Relaxed structures from a DFT study of a vacancy of Pt in free-standing monolayer 1T-PtSe2

They can include metastable forms and reference structures, such as a clean host or a free molecule. Learned potentials proposed many of the starting structures, and made any amorphous part.

A slab (Pt24Se50, charge -2), relaxed in r2SCAN+rVV10:
74
Lattice="18.4222 0 0 -9.2111 15.9541 0 0 0 19" pbc="T T F"
Se 16.327 1.297 7.771
Se 12.929 1.045 8.127
Se 0.04 4.241 8.115
Se 14.699 4.315 8.069
Se 1.855 7.433 8.148
Se -1.862 7.467 8.127
Se -0.007 10.645 8.147
Se 3.687 10.608 8.148
Se 5.56 13.764 8.088
Se 1.93 1.001 8.249
Se 9.242 1.068 8.197
Se 3.702 4.22 8.203
Se 7.37 4.236 8.223
Se 11.035 4.27 8.172
Se 5.533 7.411 8.181
Se 9.202 7.46 8.21
Se 12.845 7.492 8.151
Se 7.367 10.589 8.182
Se -3.723 10.682 8.194
Se 10.975 10.755 8.248
Se -1.864 13.842 8.227
Se 1.851 13.835 8.154
Se 5.524 1.053 8.253
Se -5.583 13.867 8.331
Se 9.14 14.227 8.603
Pt 14.863 0 9.308
Pt -1.855 3.212 9.343
Pt 12.919 3.187 9.428
Pt -3.702 6.409 9.446
Pt -0.008 6.373 9.44
Pt 3.705 12.752 9.446
Pt 1.813 3.141 9.5
Pt 9.228 3.187 9.529
Pt 3.671 6.36 9.5
Pt 7.365 6.371 9.53
Pt 11.05 6.393 9.509
Pt 5.512 9.548 9.5
Pt -1.855 9.585 9.472
Pt 1.835 9.564 9.47
Pt 12.862 9.624 9.513
Pt 7.341 12.715 9.5
Pt 0.011 12.767 9.491
Pt 1.903 15.951 9.487
Pt 7.401 -0.001 9.554
Pt 5.523 3.18 9.56
Pt 9.191 9.585 9.554
Pt -3.7 12.782 9.572
Pt 3.708 0 9.657
Pt -7.432 12.872 9.693
Se 7.751 15.029 10.395
Se 14.8 2.099 10.669
Se -1.85 5.311 10.748
Se 11.112 2.118 10.806
Se -0.099 2.172 10.751
Se 1.802 5.316 10.797
Se 12.918 5.307 10.773
Se -3.697 8.538 10.803
Se -0.017 8.501 10.777
Se 3.651 8.497 10.819
Se 11.055 8.521 10.846
Se -1.821 11.692 10.828
Se 1.859 11.7 10.79
Se 5.485 11.675 10.819
Se 0.065 14.87 10.849
Se 3.827 14.882 10.752
Se 7.397 2.121 10.873
Se 3.652 2.156 10.885
Se 5.509 5.323 10.852
Se 9.221 5.317 10.853
Se 7.342 8.497 10.852
Se -5.56 11.719 10.873
Se 9.139 11.698 10.912
Se -3.614 14.888 10.931
Se -7.041 14.789 11.229

A slab (Pt24Se50, charge -2, net moment 2 μB), relaxed in r2SCAN+rVV10:
74
Lattice="18.4222 0 0 -9.2111 15.9541 0 0 0 19" pbc="T T F"
Se 16.318 1.218 7.816
Se 12.883 1.056 8.104
Se 0.058 4.265 8.107
Se 14.739 4.272 8.105
Se -1.857 7.456 8.138
Se 1.862 7.452 8.147
Se -0.013 10.645 8.142
Se 3.69 10.617 8.147
Se 1.827 13.836 8.138
Se 5.548 13.773 8.106
Se 5.468 1.069 8.246
Se 9.199 1.077 8.174
Se 7.373 4.245 8.216
Se 3.734 4.267 8.187
Se 11.043 4.261 8.178
Se 5.552 7.431 8.178
Se 9.221 7.448 8.216
Se 12.878 7.45 8.174
Se 7.384 10.588 8.185
Se -3.721 10.667 8.203
Se 11.02 10.685 8.245
Se -1.886 13.845 8.203
Se -5.593 13.867 8.317
Se 1.755 1.033 8.392
Se 9.196 13.921 8.393
Pt -1.804 3.15 9.346
Pt 5.583 15.944 9.345
Pt 12.922 3.176 9.44
Pt 0.003 6.385 9.445
Pt 3.685 12.76 9.445
Pt 7.356 0.004 9.531
Pt 11.067 -0.002 9.468
Pt 1.865 3.233 9.5
Pt 9.221 3.186 9.522
Pt -3.676 6.373 9.468
Pt 3.692 6.396 9.5
Pt 7.376 6.378 9.53
Pt 11.063 6.377 9.522
Pt -1.853 9.58 9.477
Pt 1.835 9.578 9.47
Pt 5.519 9.561 9.499
Pt 12.886 9.584 9.53
Pt 7.346 12.724 9.499
Pt -0.01 12.771 9.477
Pt 5.526 3.196 9.555
Pt 9.207 9.572 9.554
Pt -3.712 12.78 9.559
Pt 3.628 0.013 9.654
Pt 11.015 12.807 9.654
Se 0.015 2.038 10.609
Se 7.457 14.925 10.606
Se 14.804 2.09 10.683
Se 11.097 2.112 10.796
Se -1.81 5.272 10.754
Se 12.932 5.29 10.796
Se 1.827 5.369 10.814
Se -3.668 8.507 10.825
Se -0.011 8.509 10.783
Se 3.658 8.525 10.821
Se -1.832 11.695 10.821
Se 1.838 11.711 10.783
Se 5.477 11.689 10.812
Se 0.012 14.879 10.825
Se 3.743 14.888 10.753
Se 7.384 2.121 10.862
Se 3.663 2.184 10.894
Se 5.521 5.339 10.852
Se 9.224 5.312 10.857
Se 7.348 8.505 10.852
Se 11.068 8.501 10.861
Se -5.528 11.685 10.894
Se 9.152 11.691 10.893
Se -3.672 14.9 10.895
Se -7.106 14.739 11.184

A slab (Pt24Se50, charge -2), relaxed in r2SCAN+rVV10:
74
Lattice="18.4222 0 0 -9.2111 15.9541 0 0 0 19" pbc="T T F"
Se 16.468 1.132 8.016
Se 1.926 1.188 8.14
Se -0.015 10.645 8.149
Se 9.149 13.681 8.132
Se 5.477 1.067 8.206
Se 9.209 1.072 8.175
Se 12.925 1.05 8.16
Se 7.387 4.241 8.201
Se 11.078 4.239 8.203
Se 14.763 4.237 8.16
Se 0.041 4.259 8.155
Se 3.727 4.274 8.165
Se -1.853 7.447 8.162
Se 5.554 7.428 8.164
Se 9.231 7.433 8.199
Se 12.887 7.441 8.175
Se 1.853 7.45 8.171
Se 3.686 10.624 8.169
Se 7.373 10.588 8.162
Se -3.721 10.657 8.175
Se 11.026 10.673 8.203
Se -1.88 13.847 8.175
Se 1.836 13.835 8.16
Se 5.546 13.789 8.152
Se -5.611 13.874 8.219
Pt -1.77 3.124 9.445
Pt 5.625 15.926 9.443
Pt 7.35 0.006 9.507
Pt 1.873 3.247 9.502
Pt 5.526 3.193 9.521
Pt 9.23 3.18 9.523
Pt 12.943 3.163 9.5
Pt -3.67 6.37 9.494
Pt 0.002 6.384 9.482
Pt 3.694 6.399 9.501
Pt 7.381 6.373 9.514
Pt 11.071 6.369 9.522
Pt -1.86 9.584 9.477
Pt 1.829 9.58 9.486
Pt 5.516 9.554 9.5
Pt 9.209 9.57 9.519
Pt 12.881 9.584 9.507
Pt 7.337 12.707 9.499
Pt -3.733 12.791 9.5
Pt -0.019 12.773 9.477
Pt 3.684 12.761 9.479
Pt 1.861 15.947 9.492
Pt 3.585 0.028 9.557
Pt 10.981 12.83 9.555
Se 7.375 2.118 10.839
Se 11.09 2.106 10.825
Se 14.821 2.079 10.78
Se 3.665 2.164 10.849
Se -1.816 5.28 10.797
Se 5.525 5.33 10.831
Se 12.931 5.297 10.825
Se 1.838 5.366 10.839
Se -3.676 8.513 10.825
Se -0.02 8.521 10.801
Se 3.656 8.526 10.837
Se 7.358 8.503 10.83
Se 11.064 8.507 10.838
Se -5.552 11.716 10.84
Se -1.867 11.714 10.797
Se 1.824 11.713 10.799
Se 5.484 11.68 10.836
Se 9.17 11.695 10.846
Se -3.714 14.904 10.839
Se 0.001 14.882 10.824
Se 3.734 14.887 10.794
Se 0.062 2.271 10.868
Se 9.226 5.309 10.851
Se 7.283 14.765 10.862
Se -7.257 14.821 10.984

A slab (Pt24Se50, charge -2, net moment 2 μB), relaxed in HSE06:
74
Lattice="18.4601 0 0 -9.23 15.9869 0 0 0 19" pbc="T T F"
Se 16.327 1.234 7.822
Se 12.902 1.058 8.128
Se 0.06 4.283 8.13
Se 14.766 4.285 8.129
Se 5.551 13.794 8.126
Se 9.221 1.08 8.198
Se 3.749 4.282 8.209
Se 7.392 4.255 8.237
Se 11.067 4.269 8.202
Se 5.565 7.444 8.201
Se -1.86 7.471 8.161
Se 1.868 7.468 8.169
Se 9.241 7.457 8.237
Se 12.906 7.462 8.198
Se 3.697 10.635 8.168
Se 7.397 10.598 8.205
Se -3.728 10.687 8.224
Se -0.013 10.666 8.165
Se -1.89 13.872 8.224
Se 1.83 13.863 8.16
Se 5.489 1.078 8.264
Se 11.042 10.694 8.262
Se -5.606 13.895 8.348
Se 1.747 1.034 8.45
Se 9.209 13.954 8.443
Pt -1.814 3.17 9.344
Pt 5.579 15.973 9.341
Pt 12.949 3.182 9.442
Pt 0.005 6.403 9.448
Pt 3.688 12.781 9.446
Pt 7.373 0.004 9.53
Pt 1.876 3.25 9.503
Pt 9.242 3.191 9.524
Pt -3.683 6.387 9.472
Pt 3.701 6.411 9.502
Pt 7.393 6.39 9.531
Pt 11.087 6.387 9.524
Pt -1.857 9.6 9.478
Pt 1.838 9.597 9.471
Pt 5.529 9.576 9.5
Pt 12.913 9.601 9.529
Pt 7.355 12.737 9.498
Pt -0.012 12.796 9.477
Pt 1.858 15.984 9.471
Pt 5.543 3.206 9.556
Pt 9.225 9.584 9.553
Pt -3.719 12.805 9.559
Pt 3.652 0.014 9.66
Pt 11.044 12.817 9.657
Se 0.021 2.035 10.559
Se 7.481 14.952 10.552
Se 14.836 2.091 10.653
Se -1.812 5.293 10.739
Se 3.742 14.91 10.737
Se 7.401 2.124 10.841
Se 11.12 2.115 10.777
Se 9.244 5.321 10.837
Se 12.959 5.299 10.777
Se 1.834 5.389 10.796
Se 5.533 5.352 10.834
Se -3.676 8.526 10.803
Se -0.011 8.531 10.765
Se 3.665 8.543 10.801
Se 7.362 8.519 10.833
Se 11.09 8.516 10.84
Se -1.837 11.719 10.8
Se 1.838 11.732 10.764
Se 5.481 11.705 10.793
Se 0.01 14.908 10.803
Se 3.679 2.194 10.874
Se -5.536 11.703 10.872
Se 9.17 11.705 10.871
Se -3.672 14.93 10.873
Se -7.097 14.754 11.178

A slab (Pt24Se50, charge -2), relaxed in HSE06:
74
Lattice="18.4601 0 0 -9.23 15.9869 0 0 0 19" pbc="T T F"
Se 16.467 1.154 8.018
Se 5.493 1.074 8.231
Se 9.227 1.076 8.202
Se 12.943 1.058 8.176
Se 1.948 1.2 8.162
Se 0.042 4.27 8.176
Se 3.743 4.289 8.187
Se 7.404 4.252 8.227
Se 11.097 4.251 8.226
Se 14.785 4.25 8.176
Se 5.568 7.443 8.19
Se 9.25 7.447 8.226
Se -1.857 7.464 8.181
Se 1.859 7.467 8.19
Se 12.912 7.457 8.201
Se 3.694 10.645 8.189
Se 7.388 10.6 8.186
Se -3.729 10.679 8.198
Se -0.015 10.667 8.169
Se 11.048 10.69 8.229
Se 9.169 13.691 8.156
Se 5.555 13.816 8.175
Se -5.619 13.901 8.249
Se -1.883 13.877 8.198
Se 1.839 13.864 8.179
Pt -1.782 3.143 9.44
Pt 5.62 15.96 9.439
Pt 7.365 0.007 9.511
Pt 5.54 3.202 9.526
Pt 9.249 3.188 9.527
Pt 12.967 3.172 9.498
Pt 1.882 3.262 9.502
Pt -3.677 6.383 9.493
Pt 0.003 6.4 9.48
Pt 3.703 6.414 9.502
Pt 7.397 6.387 9.52
Pt 11.094 6.383 9.527
Pt -1.863 9.604 9.477
Pt 1.834 9.6 9.484
Pt 5.527 9.573 9.501
Pt 9.228 9.587 9.524
Pt 12.908 9.603 9.511
Pt 7.349 12.726 9.501
Pt -3.737 12.815 9.504
Pt -0.018 12.8 9.476
Pt 3.691 12.786 9.478
Pt 1.864 15.98 9.492
Pt 3.609 0.027 9.563
Pt 11.013 12.843 9.562
Se 7.391 2.123 10.824
Se 11.113 2.11 10.805
Se 14.849 2.085 10.753
Se 3.674 2.171 10.828
Se 0.061 2.294 10.845
Se -1.817 5.297 10.774
Se 5.536 5.343 10.814
Se 9.245 5.32 10.835
Se 12.959 5.307 10.806
Se 1.842 5.387 10.818
Se -3.681 8.53 10.803
Se -0.019 8.54 10.778
Se 3.662 8.545 10.814
Se 7.372 8.521 10.813
Se 11.087 8.523 10.823
Se -5.554 11.737 10.827
Se -1.867 11.737 10.777
Se 1.826 11.736 10.777
Se 5.487 11.699 10.817
Se 9.189 11.717 10.827
Se 7.278 14.787 10.842
Se -3.715 14.929 10.826
Se 0.003 14.911 10.801
Se 3.737 14.914 10.772
Se -7.24 14.834 10.982

A slab (Pt24Se50, charge -2), relaxed in HSE06:
74
Lattice="18.4601 0 0 -9.23 15.9869 0 0 0 19" pbc="T T F"
Se 16.317 1.237 7.814
Se 12.897 1.06 8.126
Se 0.057 4.276 8.127
Se 14.761 4.288 8.126
Se 5.556 13.8 8.127
Se 9.22 1.08 8.198
Se 3.744 4.276 8.21
Se 7.388 4.256 8.239
Se 11.061 4.272 8.2
Se 5.563 7.446 8.203
Se -1.861 7.469 8.159
Se 1.868 7.465 8.166
Se 9.238 7.461 8.239
Se 12.905 7.462 8.198
Se 3.699 10.637 8.166
Se 7.399 10.607 8.209
Se -3.726 10.686 8.224
Se -0.011 10.665 8.163
Se -1.887 13.871 8.225
Se 1.831 13.864 8.159
Se 5.489 1.076 8.264
Se 11.043 10.696 8.264
Se -5.599 13.891 8.349
Se 1.73 1.006 8.463
Se 9.224 13.987 8.463
Pt -1.821 3.17 9.34
Pt 5.574 15.979 9.34
Pt 12.944 3.185 9.439
Pt 0.005 6.399 9.444
Pt 3.691 12.784 9.444
Pt 7.373 0.003 9.53
Pt 1.867 3.233 9.499
Pt 9.239 3.193 9.524
Pt -3.684 6.387 9.471
Pt 3.699 6.406 9.5
Pt 7.39 6.391 9.533
Pt 11.084 6.39 9.524
Pt -1.854 9.597 9.476
Pt 1.84 9.596 9.467
Pt 5.532 9.581 9.5
Pt 12.915 9.6 9.53
Pt -0.009 12.794 9.476
Pt 7.363 12.754 9.499
Pt 1.857 15.985 9.47
Pt 5.539 3.204 9.556
Pt 9.225 9.588 9.556
Pt -3.714 12.802 9.562
Pt 3.656 0.008 9.66
Pt 11.051 12.817 9.66
Se 0.007 2.001 10.536
Se 7.5 14.98 10.537
Se 14.829 2.096 10.651
Se -1.812 5.291 10.736
Se 3.741 14.911 10.736
Se 7.399 2.124 10.841
Se 11.117 2.116 10.776
Se 9.241 5.323 10.838
Se 12.956 5.301 10.776
Se 1.831 5.38 10.79
Se 5.531 5.35 10.834
Se -3.674 8.525 10.802
Se -0.008 8.527 10.761
Se 3.667 8.541 10.797
Se 7.362 8.522 10.834
Se 11.091 8.518 10.842
Se -1.831 11.715 10.801
Se 1.842 11.731 10.761
Se 5.486 11.712 10.79
Se 0.01 14.907 10.802
Se 3.674 2.188 10.872
Se -5.531 11.7 10.874
Se 9.173 11.712 10.872
Se -3.668 14.927 10.874
Se -7.087 14.75 11.186

A slab (Pt24Se50), relaxed in HSE06:
74
Lattice="18.4601 0 0 -9.23 15.9869 0 0 0 19" pbc="T T F"
Se 16.297 1.256 7.669
Se 12.943 1.021 8.112
Se 0.112 4.341 8.078
Se 14.821 4.279 8.112
Se 5.533 13.729 8.079
Se 9.225 1.056 8.203
Se 7.407 4.247 8.213
Se 3.765 4.318 8.202
Se 11.101 4.255 8.183
Se 5.569 7.449 8.188
Se -1.848 7.494 8.17
Se 1.87 7.503 8.174
Se 9.261 7.459 8.213
Se 12.933 7.48 8.204
Se 3.674 10.627 8.175
Se 7.379 10.577 8.203
Se -3.743 10.724 8.248
Se -0.028 10.68 8.192
Se 1.823 13.849 8.17
Se -1.922 13.876 8.247
Se 5.427 1.082 8.291
Se 11.011 10.757 8.291
Se -5.676 13.942 8.422
Se 1.549 1.051 8.626
Se 9.1 14.129 8.626
Pt -1.759 3.143 9.245
Pt 5.637 15.948 9.247
Pt 12.986 3.167 9.405
Pt 0.017 6.427 9.447
Pt 3.678 12.769 9.449
Pt 7.35 0.017 9.536
Pt 9.263 3.187 9.504
Pt 1.924 3.334 9.5
Pt -3.663 6.375 9.462
Pt 3.715 6.437 9.499
Pt 7.41 6.386 9.504
Pt 11.107 6.382 9.504
Pt -1.874 9.617 9.494
Pt 1.824 9.612 9.495
Pt 5.518 9.561 9.5
Pt 12.895 9.624 9.537
Pt 7.31 12.663 9.501
Pt -0.029 12.811 9.494
Pt 1.884 15.981 9.461
Pt 5.555 3.23 9.551
Pt 9.216 9.571 9.551
Pt -3.752 12.831 9.593
Pt 3.599 0.05 9.754
Pt 10.991 12.857 9.753
Se 0.133 1.87 10.374
Se 7.683 14.946 10.376
Se 14.91 2.057 10.577
Se -1.779 5.242 10.708
Se 3.807 14.917 10.708
Se 7.411 2.148 10.829
Se 11.156 2.121 10.75
Se 9.261 5.317 10.807
Se 12.976 5.274 10.751
Se 1.855 5.422 10.796
Se 5.56 5.372 10.825
Se -3.7 8.519 10.795
Se -0.028 8.54 10.786
Se 3.664 8.549 10.811
Se 7.364 8.496 10.825
Se 11.08 8.505 10.829
Se -1.868 11.743 10.816
Se 5.467 11.679 10.798
Se 1.826 11.751 10.786
Se 0.009 14.942 10.794
Se 3.701 2.269 10.921
Se -5.589 11.721 10.886
Se 9.121 11.658 10.921
Se -3.707 14.976 10.886
Se -7.062 14.743 11.331

A slab (Pt24Se50, charge -1, net moment 1 μB), relaxed in HSE06:
74
Lattice="18.4601 0 0 -9.23 15.9869 0 0 0 19" pbc="T T F"
Se 16.326 1.287 7.74
Se 12.957 1.036 8.135
Se 0.074 4.301 8.114
Se 14.77 4.312 8.106
Se 5.549 13.757 8.094
Se 9.255 1.066 8.21
Se 7.405 4.247 8.231
Se 3.752 4.278 8.212
Se 11.084 4.269 8.192
Se 5.559 7.437 8.198
Se -1.861 7.493 8.16
Se 1.865 7.475 8.173
Se 9.241 7.465 8.224
Se 12.902 7.498 8.194
Se 3.684 10.625 8.171
Se 7.377 10.589 8.205
Se -3.739 10.714 8.229
Se -0.017 10.674 8.179
Se -1.891 13.873 8.246
Se 1.843 13.855 8.172
Se 5.501 1.072 8.278
Se 11.003 10.761 8.277
Se 1.777 1.033 8.45
Se -5.635 13.916 8.385
Se 9.109 14.172 8.62
Pt -1.809 3.192 9.308
Pt 5.649 15.967 9.281
Pt 12.968 3.182 9.422
Pt 0.001 6.413 9.445
Pt 3.695 12.77 9.449
Pt 7.393 0.008 9.542
Pt 9.261 3.19 9.519
Pt 1.878 3.253 9.5
Pt -3.689 6.406 9.459
Pt 3.698 6.406 9.501
Pt 7.397 6.384 9.52
Pt 11.091 6.395 9.51
Pt -1.868 9.615 9.483
Pt 1.83 9.598 9.482
Pt 5.519 9.56 9.501
Pt 12.889 9.638 9.526
Pt 7.326 12.69 9.501
Pt -0.007 12.803 9.491
Pt 1.902 15.982 9.476
Pt 5.553 3.208 9.557
Pt 9.212 9.585 9.553
Pt -3.728 12.822 9.579
Pt 3.669 0.029 9.693
Pt 11.003 12.875 9.72
Se 7.721 14.977 10.379
Se 0.006 2.052 10.549
Se 14.869 2.079 10.616
Se -1.822 5.299 10.723
Se 3.818 14.909 10.724
Se 7.42 2.135 10.842
Se 11.148 2.119 10.772
Se 9.252 5.322 10.822
Se 12.96 5.298 10.756
Se 1.829 5.388 10.79
Se 5.541 5.352 10.829
Se -3.705 8.548 10.791
Se -0.025 8.536 10.771
Se 3.661 8.533 10.804
Se 7.36 8.503 10.831
Se 11.077 8.524 10.829
Se -1.845 11.734 10.809
Se 1.844 11.736 10.777
Se 5.482 11.683 10.798
Se 0.042 14.922 10.808
Se 3.687 2.215 10.886
Se -5.581 11.74 10.866
Se 9.139 11.684 10.907
Se -3.651 14.947 10.895
Se -7.049 14.783 11.26

A slab (Pt24Se50, charge -1, net moment 1 μB), relaxed in HSE06:
74
Lattice="18.4601 0 0 -9.23 15.9869 0 0 0 19" pbc="T T F"
Se 16.281 1.214 7.739
Se 12.886 1.049 8.105
Se 0.096 4.312 8.094
Se 14.816 4.257 8.135
Se 5.548 13.781 8.114
Se 9.193 1.074 8.192
Se 3.754 4.313 8.203
Se 7.391 4.261 8.223
Se 11.081 4.263 8.191
Se 12.94 7.448 8.209
Se -1.842 7.472 8.172
Se 1.876 7.493 8.17
Se 5.574 7.464 8.197
Se 9.26 7.46 8.23
Se 3.694 10.644 8.172
Se 7.407 10.608 8.211
Se -3.724 10.698 8.245
Se -0.017 10.674 8.179
Se -1.913 13.876 8.228
Se 1.816 13.862 8.159
Se 5.418 1.087 8.276
Se 11.058 10.697 8.277
Se -5.633 13.917 8.384
Se 9.23 13.942 8.451
Se 1.516 1.021 8.621
Pt -1.769 3.121 9.28
Pt 5.566 15.967 9.307
Pt 12.963 3.175 9.422
Pt 0.024 6.412 9.448
Pt 3.682 12.788 9.444
Pt 7.333 0.015 9.524
Pt 11.072 0.001 9.458
Pt 9.243 3.193 9.509
Pt 1.909 3.307 9.5
Pt -3.654 6.358 9.475
Pt 3.716 6.437 9.5
Pt 7.405 6.399 9.518
Pt 11.103 6.381 9.518
Pt -5.535 9.589 9.541
Pt -1.856 9.601 9.491
Pt 1.839 9.612 9.481
Pt 5.537 9.591 9.5
Pt 7.357 12.743 9.5
Pt -0.026 12.806 9.482
Pt 5.541 3.226 9.551
Pt 9.234 9.583 9.555
Pt -3.732 12.814 9.578
Pt 3.587 0.029 9.72
Pt 11.045 12.804 9.692
Se 0.127 1.823 10.379
Se 7.459 14.964 10.55
Se 14.869 2.08 10.616
Se -1.767 5.235 10.724
Se 3.735 14.924 10.722
Se 7.392 2.141 10.827
Se 11.127 2.124 10.755
Se 9.253 5.322 10.821
Se 12.974 5.282 10.772
Se 1.859 5.407 10.796
Se 5.551 5.371 10.829
Se -3.666 8.498 10.808
Se -0.006 8.531 10.777
Se 7.371 8.521 10.828
Se 11.097 8.503 10.841
Se 3.677 8.559 10.802
Se -1.849 11.727 10.809
Se 1.831 11.75 10.77
Se 5.483 11.718 10.789
Se -0.02 14.93 10.791
Se 3.687 2.24 10.906
Se -5.534 11.684 10.895
Se 9.161 11.695 10.886
Se -3.721 14.96 10.865
Se -7.089 14.707 11.261

A slab (Pt24Se50, charge -2), relaxed in HSE06:
74
Lattice="18.4601 0 0 -9.23 15.9869 0 0 0 19" pbc="T T F"
Se 16.351 1.301 7.801
Se 0.035 4.252 8.146
Se 14.718 4.325 8.093
Se 5.558 13.779 8.11
Se 1.983 1.04 8.236
Se 12.96 1.04 8.156
Se 9.266 1.064 8.219
Se 3.715 4.232 8.219
Se 7.389 4.24 8.241
Se 11.059 4.271 8.196
Se 1.854 7.444 8.172
Se 5.544 7.423 8.201
Se -1.872 7.478 8.152
Se 9.217 7.465 8.228
Se 12.865 7.504 8.174
Se 3.688 10.62 8.169
Se 7.373 10.601 8.202
Se -3.737 10.698 8.211
Se -0.013 10.66 8.169
Se -1.872 13.863 8.246
Se 1.852 13.854 8.178
Se 5.542 1.053 8.268
Se 10.99 10.759 8.26
Se -5.604 13.891 8.353
Se 9.126 14.228 8.617
Pt 16.594 3.227 9.35
Pt 5.652 15.979 9.312
Pt 12.943 3.187 9.434
Pt -0.014 6.385 9.446
Pt 1.823 3.159 9.5
Pt 9.246 3.186 9.529
Pt 3.677 6.372 9.5
Pt 7.377 6.376 9.528
Pt 11.069 6.399 9.51
Pt 14.744 6.421 9.45
Pt -1.866 9.602 9.471
Pt 1.831 9.578 9.472
Pt 5.516 9.557 9.5
Pt 9.202 9.593 9.549
Pt 12.88 9.64 9.51
Pt 7.342 12.72 9.5
Pt 0.005 12.787 9.49
Pt 3.704 12.767 9.451
Pt -1.814 15.981 9.55
Pt 1.907 15.976 9.49
Pt 5.534 3.182 9.554
Pt -3.713 12.804 9.566
Pt 3.725 -0.001 9.65
Pt 11.009 12.886 9.688
Se 7.756 15.018 10.383
Se 14.83 2.093 10.647
Se -1.862 5.327 10.731
Se 3.82 14.899 10.74
Se 7.41 2.119 10.848
Se 11.131 2.114 10.789
Se -0.093 2.239 10.765
Se 1.805 5.335 10.781
Se 5.517 5.329 10.828
Se 9.236 5.32 10.831
Se 12.939 5.312 10.754
Se -0.025 8.52 10.759
Se 3.654 8.514 10.799
Se 7.351 8.505 10.831
Se 11.07 8.532 10.822
Se -3.714 8.557 10.781
Se -5.581 11.745 10.844
Se -1.833 11.714 10.804
Se 1.854 11.716 10.772
Se 5.492 11.687 10.798
Se 0.063 14.895 10.825
Se 3.662 2.157 10.854
Se 9.151 11.705 10.89
Se -3.615 14.91 10.907
Se -7.051 14.812 11.199

A slab (Pt24Se50, charge +2), relaxed in rev-vdW-DF2:
74
Lattice="18.5935 0 0 -9.2967 16.1024 0 0 0 19" pbc="T T F"
Se 16.42 1.254 7.685
Se 0.109 4.363 8.048
Se 13.048 1.034 8.074
Se 14.921 4.289 8.074
Se -1.852 7.544 8.145
Se 5.579 13.825 8.052
Se 1.841 13.935 8.143
Se 9.28 1.034 8.197
Se 3.778 4.341 8.174
Se 7.455 4.259 8.181
Se 11.184 4.275 8.153
Se 5.605 7.499 8.165
Se 9.333 7.515 8.18
Se 13.039 7.548 8.196
Se 1.874 7.555 8.162
Se 3.692 10.703 8.163
Se 7.427 10.66 8.177
Se -3.775 10.801 8.225
Se -0.04 10.759 8.19
Se -1.944 13.973 8.223
Se 5.436 1.067 8.282
Se 11.091 10.859 8.284
Se -5.711 14.031 8.362
Se 1.557 1.043 8.586
Se 9.176 14.229 8.59
Pt -1.769 3.145 9.253
Pt 5.693 16.061 9.258
Pt 13.084 3.18 9.404
Pt 7.39 0.019 9.543
Pt 5.585 3.245 9.546
Pt 9.331 3.193 9.499
Pt 1.93 3.346 9.497
Pt -3.68 6.412 9.456
Pt 7.466 6.423 9.494
Pt 11.195 6.423 9.497
Pt 0.017 6.462 9.453
Pt 3.74 6.477 9.499
Pt 5.557 9.626 9.501
Pt 9.28 9.64 9.547
Pt -1.898 9.679 9.503
Pt 1.831 9.679 9.506
Pt 12.977 9.691 9.544
Pt 7.367 12.756 9.503
Pt -0.034 12.91 9.501
Pt 3.711 12.858 9.454
Pt 1.906 16.083 9.457
Pt -3.787 12.922 9.596
Pt 3.603 0.041 9.742
Pt 11.066 12.958 9.747
Se 0.121 1.874 10.41
Se 7.739 15.059 10.414
Se 15.008 2.071 10.639
Se -1.794 5.243 10.716
Se 3.861 15.036 10.718
Se 11.241 2.13 10.777
Se 9.337 5.343 10.81
Se 13.072 5.302 10.776
Se 1.87 5.443 10.823
Se 5.605 5.399 10.837
Se 7.423 8.547 10.838
Se -3.742 8.554 10.804
Se -0.036 8.588 10.82
Se 3.692 8.603 10.835
Se -1.888 11.827 10.847
Se 1.842 11.843 10.82
Se 5.518 11.761 10.826
Se 0.017 15.068 10.803
Se 7.456 2.168 10.857
Se 3.718 2.277 10.948
Se 11.148 8.558 10.856
Se -5.624 11.813 10.927
Se -3.752 15.068 10.926
Se 9.187 11.74 10.952
Se -7.123 14.848 11.315

A slab (Pt24Se50, charge +1, net moment 1 μB), relaxed in rev-vdW-DF2:
74
Lattice="18.5935 0 0 -9.2967 16.1024 0 0 0 19" pbc="T T F"
Se 16.454 1.236 7.68
Se 13.033 1.033 8.078
Se 14.918 4.299 8.078
Se 0.108 4.36 8.052
Se -1.858 7.542 8.146
Se 5.575 13.829 8.052
Se 1.837 13.941 8.146
Se 9.279 1.049 8.188
Se 3.78 4.339 8.179
Se 7.451 4.268 8.186
Se 11.177 4.282 8.155
Se 5.602 7.501 8.165
Se 9.326 7.516 8.186
Se 13.028 7.543 8.188
Se 1.876 7.552 8.158
Se 3.695 10.702 8.158
Se 7.429 10.66 8.179
Se -3.77 10.795 8.227
Se -0.033 10.754 8.181
Se -1.937 13.97 8.227
Se 5.446 1.07 8.281
Se 11.093 10.851 8.281
Se -5.708 14.031 8.379
Se 1.564 1.036 8.595
Se 9.181 14.23 8.595
Pt -1.773 3.149 9.249
Pt 5.683 16.063 9.249
Pt 13.074 3.187 9.403
Pt 7.398 0.014 9.543
Pt 5.587 3.245 9.55
Pt 9.325 3.203 9.5
Pt 1.929 3.343 9.5
Pt -3.689 6.414 9.458
Pt 7.461 6.428 9.497
Pt 11.186 6.426 9.5
Pt 0.015 6.462 9.45
Pt 3.738 6.476 9.5
Pt 5.557 9.628 9.5
Pt 9.28 9.642 9.55
Pt -1.891 9.678 9.5
Pt 1.835 9.676 9.503
Pt 12.984 9.689 9.543
Pt 7.366 12.761 9.5
Pt -0.03 12.901 9.5
Pt 3.708 12.859 9.45
Pt 1.897 16.09 9.458
Pt -3.779 12.917 9.597
Pt 3.612 0.04 9.751
Pt 11.068 12.955 9.751
Se 0.114 1.874 10.405
Se 7.73 15.067 10.405
Se 15.003 2.073 10.621
Se -1.798 5.253 10.719
Se 3.849 15.034 10.719
Se 11.232 2.134 10.773
Se 9.328 5.35 10.82
Se 13.065 5.308 10.773
Se 1.866 5.444 10.821
Se 5.601 5.401 10.842
Se -3.733 8.561 10.812
Se -0.031 8.588 10.815
Se 3.693 8.603 10.835
Se 7.42 8.552 10.842
Se -1.881 11.821 10.845
Se 1.844 11.836 10.815
Se 5.515 11.764 10.821
Se 0.016 15.055 10.812
Se 7.458 2.163 10.854
Se 3.72 2.275 10.948
Se 11.153 8.562 10.854
Se 9.187 11.744 10.948
Se -5.623 11.804 10.922
Se -3.738 15.071 10.922
Se -7.159 14.868 11.32
